Relaxed structures from a DFT study of an N dangling bond (backed by two Si) near the interface of Si3N4 on Si(001)

They can include metastable forms and reference structures, such as a clean host or a free molecule. Learned potentials proposed many of the starting structures, and made any amorphous part.

A reaction's end (H19N72Si163, charge +1), relaxed in r2SCAN:
254
Lattice="11.5491 0 0 0 11.5491 0 0.5542 0.4135 28.1478" pbc="T T T"
N 6.898 3.521 0.014
Si 6.568 8.94 0.012
N 11.437 4.991 0.11
N 6.589 10.631 0.134
H 0.081 5.983 0.198
N 4.057 3.921 0.462
N 4.176 0.211 0.582
Si 9.746 0.424 0.792
Si 9.935 4.532 0.941
Si 9.722 8.448 0.943
Si 2.503 3.436 1.13
Si 5.667 3.79 1.187
Si 2.57 11.507 1.238
Si 2.821 7.715 1.323
Si 5.667 11.401 1.407
Si 5.221 7.828 1.529
Si 9.975 2.35 2.222
Si 2.134 5.652 2.341
Si 9.77 6.368 2.371
Si 5.891 5.8 2.494
Si 9.642 10.163 2.498
Si 6.009 1.913 2.569
Si 2.172 9.62 2.588
Si 2.282 1.8 2.713
Si 5.723 9.658 2.929
Si 8.045 2.153 3.726
Si 0.188 6.035 3.688
Si 0.214 2.138 3.787
Si 7.877 6.04 3.763
Si 0.104 9.869 3.769
Si 3.976 5.76 3.881
Si 7.823 9.844 3.956
Si 4.164 1.926 4.052
Si 3.847 9.731 4.223
Si 0.181 4.102 5.119
Si 7.929 4.073 5.12
Si 0.163 7.909 5.146
Si 0.164 0.217 5.199
Si 7.897 0.266 5.232
Si 7.853 7.875 5.244
Si 4.049 3.921 5.306
Si 3.959 7.684 5.321
Si 4.01 0.116 5.498
Si 9.826 4.053 6.521
Si 9.807 0.176 6.604
Si 2.065 4.025 6.567
Si 6.023 4.026 6.565
Si 2.02 7.843 6.609
Si 5.934 7.834 6.604
Si 9.805 7.855 6.555
Si 2.013 0.201 6.687
Si 6.015 0.181 6.688
Si 9.803 2.146 7.924
Si 9.803 5.946 7.943
Si 2.032 2.148 7.99
Si 5.971 2.14 7.985
Si 2.051 5.929 7.962
Si 5.961 5.924 7.967
Si 2.063 9.768 7.973
Si 5.968 9.753 7.978
Si 9.801 9.768 7.955
Si 7.9 2.149 9.323
Si 4.001 2.155 9.296
Si 7.882 5.95 9.321
Si 11.702 5.937 9.339
Si 4.002 5.959 9.289
Si 7.879 9.737 9.343
Si 4.012 9.77 9.303
Si 11.678 2.151 9.351
Si 11.708 9.744 9.35
Si 4.003 0.183 10.589
Si 7.876 0.181 10.607
Si 11.705 0.177 10.624
Si 3.984 4.07 10.68
Si 7.864 4.062 10.721
Si 11.703 4.062 10.741
Si 4.002 7.849 10.698
Si 7.86 7.824 10.746
Si 11.718 7.825 10.748
Si 5.93 0.222 11.923
Si 2.092 0.206 11.953
Si 5.898 4.091 12.048
Si 9.786 11.673 11.968
Si 2.097 4.088 12.095
Si 9.784 4.077 12.096
Si 2.108 7.834 12.123
Si 5.901 7.831 12.102
Si 9.788 7.789 12.114
Si 2.127 2.108 13.341
Si 5.857 2.125 13.309
Si 9.787 2.06 13.266
Si 2.054 9.861 13.328
Si 5.955 9.87 13.279
Si 9.784 9.767 13.358
Si 2.122 5.939 13.601
Si 5.861 5.92 13.562
Si 9.786 5.925 13.595
Si 7.826 2.021 14.531
Si 11.717 2.034 14.594
Si 4.021 10.026 14.583
Si 7.841 9.741 14.68
Si 11.698 9.791 14.726
Si 3.998 2.207 14.793
Si 7.79 5.852 14.923
Si 11.748 5.935 14.993
Si 4.002 5.93 15.12
Si 7.849 11.718 15.924
Si 4.09 8.222 15.979
Si 11.617 11.746 16.026
Si 3.983 0.292 16.123
Si 7.843 3.746 16.07
Si 11.691 3.803 16.09
Si 7.758 7.872 16.149
Si 11.82 7.993 16.251
Si 3.958 3.817 16.576
H 9.6 9.825 17.082
Si 9.672 0.702 17.308
Si 9.773 3.165 17.282
Si 9.723 8.344 17.312
Si 1.965 0.271 17.446
Si 2.34 8.699 17.423
Si 6.005 11.699 17.387
Si 5.879 8.519 17.472
Si 6.139 3.223 17.634
Si 1.765 3.332 17.751
N 6.047 10.129 18.168
N 2.082 10.269 18.272
N 6.251 1.549 18.43
N 1.588 1.673 18.511
N 2.74 7.442 18.554
N 5.615 7.355 18.723
N 9.774 4.001 18.848
H 6.354 6.662 18.817
N 6.608 4.342 18.919
N 1.29 4.551 18.921
H 11.559 7.212 18.908
H 6.72 10.097 18.943
N 3.972 5.078 19.438
Si 4.142 6.81 19.413
N 11.113 9.95 19.454
Si 9.922 11.239 19.465
Si 8.195 4.074 19.639
Si 1.325 7.336 19.56
Si 9.795 8.789 19.609
Si 11.289 4.256 19.786
Si 1.224 10.183 19.829
Si 0.766 1.455 20.141
N 8.73 10.153 20.141
Si 6.411 1.68 20.201
Si 5.337 4.287 20.183
N 10.665 0.952 20.263
Si 2.414 4.861 20.287
N 7.801 2.625 20.564
N 1.616 8.747 20.558
N 5.091 2.683 20.681
N 0.513 3.031 20.752
N 1.741 6.337 20.827
N 1.592 11.569 20.834
H 10.127 1.614 20.85
N 9.255 7.81 20.946
H 4.003 10.221 20.876
N 8.358 5.05 21.052
H 6.086 8.577 21.146
N 10.905 5.173 21.188
N 4.152 7.167 21.181
N 6.016 0.553 21.498
Si 2.579 7.732 21.531
H 6.523 5.738 21.613
Si 9.546 6.191 21.623
Si 8.331 9.243 21.597
N 5.754 5.081 21.659
N 6.612 9.217 21.739
N 3.076 4.357 21.824
Si 8.334 3.563 21.942
N 3.994 10.38 21.885
Si 4.919 1.789 22.156
Si 11.206 3.688 22.245
Si 4.267 5.687 22.216
Si 2.672 11.47 22.241
N 9.79 2.678 22.269
Si 5.7 10.571 22.288
N 3.228 1.546 22.375
H 11.612 8.738 22.46
Si 2.515 3.053 22.834
H 11.057 11.564 22.813
N 11.314 7.969 23.049
N 2.417 8.088 23.115
N 0.868 2.869 23.201
N 8.968 9.562 23.22
N 9.202 6.496 23.346
H 10.805 4.557 23.463
N 8.051 3.815 23.652
N 5.479 2.039 23.815
Si 9.144 2.4 23.835
Si 9.809 8.097 23.797
N 2.12 10.832 23.821
N 10.914 11.496 23.82
N 8.24 0.934 23.85
N 4.214 5.933 23.923
Si 1.111 7.415 23.925
H 0.551 5.188 24.01
N 6.052 10.826 24.004
N 1.38 5.778 24.069
Si 9.247 11.081 24.169
H 4.438 7.903 24.269
Si 2.678 9.238 24.32
Si 6.614 0.88 24.437
N 3.1 3.502 24.373
Si 8.414 5.342 24.415
Si 2.814 5.167 24.738
N 4.31 8.813 24.706
Si 12.009 2.702 24.828
Si 0.818 11.523 24.779
N 7.044 6.278 24.883
N 10.287 2.474 25.044
Si 5.497 5.624 25.009
Si 4.486 2.784 25.062
N 1.422 8.401 25.332
Si 5.567 9.765 25.279
N 10.102 8.383 25.537
N 1.3 1.451 25.569
N 5.255 4.123 25.796
N 11.97 4.035 25.905
N 8.832 10.83 25.856
N 9.14 4.912 25.959
N 11.909 10.681 26.15
N 6.603 0.998 26.193
Si 10.316 3.728 26.173
Si 11.671 9.004 26.245
N 3.947 1.713 26.317
N 6.998 8.828 26.281
Si 8.835 9.213 26.336
Si 6.778 7.056 26.427
N 2.822 5.315 26.484
N 4.788 10.56 26.547
N 5.199 6.51 26.573
Si 2.325 1.693 26.938
Si 5.062 0.624 26.995
H 4.037 10.037 26.977
Si 8.029 11.927 27.02
Si 1.43 4.541 27.143
Si 4.451 5.051 27.058
H 10.174 3.281 27.574
Si 8.606 5.077 27.623
N 7.796 6.567 27.684
Si 12.029 11.037 27.818
N 9.059 1.301 27.925
N 2.082 3.157 27.947
H 2.982 8.314 28.046
N 11.62 9.211 28.027
N 2.057 11.86 28.01
H 7.778 2.964 28.096
H 8.396 7.295 28.06
N 8.854 8.989 28.055

A reaction's end (H19N72Si163, charge +1), relaxed in r2SCAN:
254
Lattice="11.5491 0 0 0 11.5491 0 0.5542 0.4135 28.1478" pbc="T T T"
N 6.829 3.541 0.013
N 11.381 5.042 0.062
Si 6.573 8.96 0.065
N 6.566 10.649 0.126
H 0.11 5.991 0.286
N 4.015 3.96 0.46
N 4.158 0.219 0.571
Si 9.709 0.47 0.797
Si 9.919 4.553 0.982
Si 9.719 8.47 0.989
Si 2.458 3.482 1.146
Si 5.623 3.813 1.216
Si 2.548 11.529 1.243
Si 2.811 7.741 1.329
Si 5.648 11.424 1.419
Si 5.207 7.843 1.552
Si 9.963 2.371 2.225
Si 2.115 5.682 2.35
Si 9.763 6.388 2.377
Si 5.878 5.816 2.513
Si 9.625 10.216 2.486
Si 5.982 1.931 2.578
Si 2.157 9.65 2.581
Si 2.259 1.818 2.701
Si 5.715 9.688 2.935
Si 8.026 2.171 3.728
Si 0.175 6.061 3.708
Si 0.196 2.153 3.795
Si 7.867 6.054 3.776
Si 0.093 9.893 3.772
Si 3.959 5.778 3.892
Si 7.821 9.856 3.959
Si 4.136 1.941 4.056
Si 3.835 9.742 4.223
Si 0.176 4.113 5.116
Si 7.923 4.084 5.123
Si 0.158 7.934 5.146
Si 0.159 0.23 5.201
Si 7.885 0.278 5.23
Si 7.848 7.891 5.245
Si 4.039 3.934 5.306
Si 3.942 7.707 5.322
Si 3.997 0.131 5.495
Si 9.822 4.063 6.522
Si 9.801 0.185 6.605
Si 2.056 4.035 6.569
Si 6.013 4.035 6.565
Si 5.925 7.842 6.602
Si 2.014 7.851 6.616
Si 9.802 7.864 6.559
Si 2.007 0.206 6.694
Si 6.004 0.192 6.688
Si 9.805 2.155 7.922
Si 9.807 5.953 7.941
Si 2.033 2.157 7.991
Si 5.97 2.151 7.985
Si 2.048 5.936 7.963
Si 5.962 5.935 7.963
Si 2.061 9.771 7.979
Si 5.965 9.76 7.977
Si 9.799 9.773 7.955
Si 4.001 2.156 9.3
Si 7.903 2.151 9.322
Si 7.881 5.95 9.317
Si 11.706 5.934 9.341
Si 4.002 5.959 9.289
Si 7.877 9.742 9.344
Si 4.013 9.776 9.309
Si 11.68 2.153 9.354
Si 11.71 9.748 9.355
Si 4.011 0.186 10.599
Si 7.886 0.184 10.609
Si 11.71 0.177 10.629
Si 3.993 4.072 10.684
Si 7.876 4.068 10.72
Si 11.71 4.062 10.746
Si 4.009 7.847 10.701
Si 7.867 7.82 10.743
Si 11.721 7.819 10.749
Si 5.944 0.221 11.928
Si 2.098 0.203 11.961
Si 5.909 4.084 12.046
Si 9.795 11.671 11.972
Si 2.106 4.079 12.1
Si 9.793 4.07 12.096
Si 2.113 7.83 12.123
Si 5.913 7.828 12.102
Si 9.792 7.783 12.111
Si 5.88 2.126 13.316
Si 9.806 2.058 13.272
Si 2.068 9.853 13.334
Si 5.971 9.867 13.282
Si 2.142 2.101 13.355
Si 9.794 9.756 13.358
Si 2.136 5.93 13.603
Si 5.878 5.911 13.561
Si 9.799 5.917 13.597
Si 7.853 2.017 14.531
Si 11.727 2.019 14.601
Si 4.039 10.014 14.577
Si 7.86 9.735 14.678
Si 11.705 9.772 14.721
Si 4.022 2.186 14.792
Si 7.808 5.843 14.921
Si 11.76 5.921 14.99
Si 4.023 5.925 15.114
Si 7.847 11.715 15.925
Si 4.115 8.215 15.982
Si 11.643 11.718 16.027
Si 4.012 0.273 16.128
Si 7.874 3.74 16.078
Si 11.722 3.789 16.104
Si 7.768 7.862 16.147
Si 11.838 7.969 16.254
Si 3.999 3.803 16.567
H 9.61 9.777 17.157
Si 9.681 0.67 17.286
Si 9.803 3.147 17.285
Si 9.737 8.286 17.311
Si 2.354 8.668 17.409
Si 6.027 11.694 17.387
Si 1.996 11.779 17.402
Si 5.909 8.53 17.465
Si 6.176 3.214 17.635
Si 1.819 3.308 17.735
N 6.073 10.129 18.19
N 2.114 10.239 18.273
N 6.278 1.547 18.455
N 1.637 1.636 18.487
N 2.767 7.433 18.584
N 5.667 7.372 18.746
H 6.382 6.65 18.782
N 9.819 3.993 18.884
N 6.662 4.331 18.944
H 11.578 7.171 18.95
H 6.821 10.092 18.894
N 1.351 4.53 18.959
Si 4.193 6.838 19.411
Si 9.928 11.138 19.395
N 4.03 5.104 19.46
N 11.134 9.872 19.453
Si 1.353 7.334 19.578
Si 9.825 8.694 19.616
Si 8.237 4.058 19.669
Si 11.344 4.242 19.762
Si 1.245 10.144 19.797
Si 0.786 1.353 20.039
N 8.752 10.059 20.127
N 10.674 0.852 20.223
Si 6.419 1.677 20.207
Si 5.39 4.294 20.182
Si 2.483 4.902 20.27
H 10.051 1.64 20.363
N 7.827 2.61 20.612
N 1.63 8.738 20.587
N 5.109 2.702 20.704
N 0.507 2.907 20.653
N 1.594 11.528 20.816
N 1.76 6.339 20.865
H 4.022 10.254 20.866
N 9.316 7.748 21.005
H 6.151 8.671 21.023
N 8.408 5.031 21.092
N 4.182 7.18 21.195
N 10.972 5.051 21.297
N 5.998 0.551 21.501
Si 2.615 7.749 21.542
H 6.545 5.779 21.6
Si 8.361 9.208 21.604
N 5.806 5.089 21.665
Si 9.598 6.134 21.69
N 6.635 9.205 21.745
N 3.081 4.388 21.839
N 3.998 10.374 21.881
Si 11.236 3.442 22.03
Si 8.301 3.568 21.995
Si 4.904 1.785 22.154
Si 4.319 5.706 22.199
Si 2.663 11.454 22.225
Si 5.715 10.561 22.292
N 3.186 1.555 22.362
N 9.781 2.742 22.384
H 11.58 8.696 22.397
Si 2.521 3.075 22.82
H 11.04 11.553 22.802
H 1.214 5.453 23.084
N 11.316 7.978 23.064
N 2.436 8.071 23.142
N 0.833 3.067 23.209
N 8.974 9.534 23.239
N 9.307 6.405 23.43
N 8.003 3.8 23.711
N 5.455 2.029 23.814
Si 9.814 8.082 23.84
N 2.119 10.826 23.818
N 10.908 11.52 23.813
N 8.233 0.935 23.866
Si 9.109 2.404 23.913
N 4.25 5.946 23.906
Si 1.104 7.519 23.959
N 6.064 10.816 24.002
N 1.345 5.775 24.052
H 4.479 7.923 24.224
Si 9.243 11.075 24.186
Si 2.719 9.253 24.341
Si 6.599 0.872 24.447
N 3.092 3.506 24.363
Si 8.405 5.314 24.487
H 0.66 5.249 24.673
Si 2.924 5.164 24.747
N 4.34 8.81 24.697
Si 11.989 2.742 24.828
Si 0.814 11.535 24.778
N 7.064 6.298 24.895
Si 5.523 5.644 25.025
N 10.292 2.514 25.073
Si 4.482 2.775 25.07
Si 5.591 9.766 25.296
N 1.435 8.403 25.374
N 1.3 1.493 25.527
N 10.114 8.393 25.561
N 11.954 4.14 25.839
N 5.209 4.151 25.786
N 8.828 10.836 25.863
N 9.116 4.871 26.024
N 6.581 1.005 26.187
N 11.919 10.704 26.151
N 3.932 1.721 26.311
Si 10.32 3.727 26.252
N 6.999 8.842 26.279
Si 11.671 9.034 26.292
Si 8.831 9.225 26.366
N 2.795 5.379 26.451
Si 6.783 7.084 26.454
N 4.753 10.571 26.515
N 5.202 6.528 26.562
Si 2.314 1.72 26.939
Si 8.012 0.396 27.034
Si 5.043 0.623 27.005
H 4.087 10.008 27.028
Si 1.407 4.592 27.143
Si 4.433 5.089 27.074
H 10.378 3.256 27.632
Si 8.575 5.078 27.693
N 7.803 6.587 27.694
Si 12.002 11.086 27.833
N 9.045 1.355 27.882
N 2.056 3.202 27.904
H 2.991 8.337 28.043
N 11.606 9.253 28.043
N 2.039 11.897 27.996
H 7.719 2.985 28.11
H 8.39 7.313 28.093
N 8.85 9.004 28.073

A reaction's end (H19N72Si163, charge +1), relaxed in r2SCAN:
254
Lattice="11.5491 0 0 0 11.5491 0 0.5542 0.4135 28.1478" pbc="T T T"
N 6.895 3.52 0.017
Si 6.566 8.939 0.016
N 11.435 4.99 0.113
N 6.587 10.63 0.138
H 0.079 5.982 0.2
N 4.055 3.92 0.466
N 4.174 0.21 0.585
Si 9.744 0.423 0.796
Si 9.933 4.531 0.944
Si 9.72 8.447 0.947
Si 2.5 3.435 1.133
Si 5.665 3.789 1.191
Si 2.568 11.506 1.241
Si 2.819 7.715 1.327
Si 5.665 11.4 1.411
Si 5.219 7.827 1.532
Si 9.974 2.349 2.225
Si 2.132 5.652 2.344
Si 9.768 6.367 2.375
Si 5.89 5.798 2.497
Si 9.64 10.163 2.502
Si 6.007 1.912 2.573
Si 2.17 9.619 2.591
Si 2.28 1.799 2.717
Si 5.721 9.657 2.933
Si 8.043 2.152 3.73
Si 0.186 6.034 3.692
Si 0.212 2.137 3.79
Si 7.875 6.039 3.767
Si 0.102 9.869 3.773
Si 3.974 5.759 3.885
Si 7.821 9.843 3.96
Si 4.162 1.925 4.055
Si 3.846 9.73 4.227
Si 0.179 4.101 5.122
Si 7.927 4.073 5.123
Si 0.161 7.909 5.15
Si 0.162 0.216 5.203
Si 7.895 0.265 5.235
Si 7.852 7.874 5.248
Si 4.047 3.92 5.31
Si 3.958 7.683 5.324
Si 4.008 0.115 5.502
Si 9.824 4.053 6.525
Si 9.806 0.175 6.608
Si 2.063 4.024 6.571
Si 6.021 4.025 6.569
Si 2.019 7.843 6.612
Si 5.932 7.833 6.608
Si 9.803 7.854 6.559
Si 2.011 0.2 6.691
Si 6.013 0.18 6.692
Si 9.802 2.145 7.928
Si 9.802 5.945 7.947
Si 2.03 2.147 7.993
Si 5.969 2.139 7.988
Si 2.049 5.928 7.966
Si 5.959 5.923 7.971
Si 2.062 9.767 7.977
Si 5.967 9.752 7.982
Si 9.799 9.767 7.958
Si 7.899 2.148 9.326
Si 4 2.154 9.3
Si 7.88 5.949 9.325
Si 11.701 5.936 9.343
Si 4 5.958 9.293
Si 7.877 9.736 9.347
Si 4.011 9.769 9.307
Si 11.676 2.15 9.354
Si 11.706 9.743 9.354
Si 4.001 0.181 10.593
Si 7.874 0.18 10.611
Si 11.704 0.175 10.628
Si 3.983 4.069 10.684
Si 7.862 4.061 10.725
Si 11.702 4.061 10.745
Si 4 7.849 10.702
Si 7.859 7.823 10.75
Si 11.717 7.824 10.751
Si 5.928 0.221 11.927
Si 2.09 0.205 11.957
Si 9.784 11.672 11.972
Si 2.095 4.086 12.099
Si 5.896 4.09 12.052
Si 9.782 4.076 12.1
Si 2.106 7.833 12.127
Si 5.899 7.83 12.106
Si 9.786 7.788 12.117
Si 2.125 2.107 13.344
Si 5.855 2.124 13.312
Si 9.785 2.059 13.27
Si 2.052 9.86 13.332
Si 5.954 9.869 13.283
Si 9.782 9.766 13.362
Si 2.12 5.938 13.604
Si 5.859 5.919 13.566
Si 9.785 5.924 13.599
Si 7.825 2.02 14.535
Si 11.716 2.033 14.598
Si 4.02 10.024 14.587
Si 7.839 9.74 14.684
Si 11.697 9.79 14.73
Si 3.996 2.205 14.797
Si 7.789 5.851 14.927
Si 11.746 5.934 14.997
Si 4 5.928 15.124
Si 7.847 11.717 15.928
Si 4.088 8.22 15.983
Si 11.615 11.745 16.03
Si 3.981 0.291 16.127
Si 7.842 3.745 16.073
Si 11.689 3.802 16.093
Si 7.756 7.872 16.152
Si 11.818 7.992 16.255
Si 3.957 3.816 16.58
H 9.598 9.824 17.087
Si 9.67 0.701 17.311
Si 9.772 3.164 17.286
Si 9.721 8.343 17.316
Si 1.963 0.269 17.45
Si 2.338 8.697 17.426
Si 6.003 11.697 17.39
Si 5.877 8.517 17.475
Si 6.137 3.221 17.638
Si 1.764 3.331 17.755
N 6.045 10.128 18.172
N 2.08 10.268 18.276
N 6.249 1.548 18.434
N 1.587 1.672 18.514
N 2.738 7.441 18.558
N 5.614 7.353 18.726
H 6.351 6.658 18.818
N 9.772 4 18.852
N 6.606 4.34 18.923
N 1.288 4.55 18.925
H 11.558 7.21 18.911
H 6.717 10.096 18.948
N 3.97 5.076 19.442
Si 4.141 6.808 19.416
N 11.11 9.949 19.458
Si 9.92 11.237 19.469
Si 8.193 4.072 19.643
Si 1.323 7.335 19.564
Si 9.793 8.787 19.613
Si 11.287 4.254 19.79
Si 1.223 10.182 19.833
Si 0.764 1.454 20.144
N 8.729 10.152 20.146
Si 6.41 1.678 20.205
Si 5.335 4.285 20.187
N 10.662 0.95 20.266
Si 2.412 4.859 20.291
N 7.799 2.623 20.567
N 1.615 8.745 20.561
N 5.089 2.682 20.684
N 0.511 3.029 20.755
N 1.74 6.336 20.831
N 1.59 11.568 20.838
H 10.125 1.612 20.853
H 4.002 10.222 20.879
N 9.253 7.808 20.95
N 8.356 5.048 21.056
N 10.903 5.171 21.193
N 4.151 7.165 21.185
H 6.084 8.575 21.15
N 6.014 0.552 21.502
Si 2.578 7.731 21.535
H 6.52 5.737 21.616
Si 9.544 6.19 21.627
Si 8.329 9.241 21.601
N 5.752 5.079 21.662
N 6.61 9.216 21.743
N 3.075 4.356 21.828
Si 8.332 3.562 21.946
N 3.992 10.379 21.888
Si 4.917 1.787 22.159
Si 11.204 3.687 22.248
Si 4.266 5.685 22.219
Si 2.67 11.468 22.244
N 9.788 2.676 22.273
Si 5.698 10.569 22.291
N 3.226 1.544 22.379
H 11.611 8.738 22.464
Si 2.514 3.052 22.838
H 11.055 11.561 22.817
N 11.313 7.969 23.053
N 2.415 8.086 23.118
N 0.866 2.869 23.205
N 8.966 9.56 23.224
N 9.2 6.494 23.351
H 10.803 4.554 23.467
N 8.049 3.813 23.656
N 5.477 2.038 23.819
Si 9.142 2.398 23.839
Si 9.808 8.095 23.8
N 2.118 10.83 23.825
N 10.912 11.495 23.824
N 8.238 0.933 23.854
N 4.213 5.932 23.926
Si 1.109 7.413 23.928
H 0.55 5.185 24.007
N 6.05 10.825 24.007
N 1.378 5.776 24.071
Si 9.245 11.08 24.173
H 4.436 7.903 24.271
Si 2.676 9.236 24.324
Si 6.612 0.878 24.441
N 3.098 3.501 24.376
Si 8.411 5.341 24.419
Si 2.812 5.166 24.741
N 4.308 8.812 24.709
Si 12.007 2.7 24.831
Si 0.816 11.521 24.783
N 7.042 6.277 24.886
N 10.285 2.473 25.048
Si 5.495 5.623 25.012
Si 4.484 2.783 25.066
N 1.42 8.399 25.335
Si 5.565 9.764 25.283
N 10.1 8.382 25.541
N 1.298 1.45 25.572
N 5.253 4.122 25.799
N 11.967 4.034 25.908
N 8.83 10.829 25.86
N 9.138 4.911 25.963
N 6.601 0.997 26.197
Si 10.314 3.727 26.177
Si 11.67 9.003 26.248
N 11.908 10.68 26.153
N 3.945 1.712 26.32
N 6.996 8.827 26.284
Si 8.833 9.212 26.34
Si 6.776 7.055 26.431
N 2.82 5.314 26.488
N 5.197 6.509 26.577
N 4.786 10.558 26.551
Si 2.323 1.692 26.941
Si 5.06 0.622 26.999
H 4.035 10.035 26.981
Si 8.027 11.925 27.023
Si 1.427 4.54 27.146
Si 4.449 5.049 27.062
H 10.174 3.281 27.578
Si 8.604 5.076 27.627
N 7.794 6.566 27.688
Si 12.027 11.035 27.821
N 9.057 1.3 27.929
N 2.079 3.156 27.95
H 2.98 8.313 28.049
N 11.618 9.21 28.031
N 2.055 11.859 28.014
H 7.775 2.963 28.099
H 8.394 7.294 28.063
N 8.852 8.987 28.059
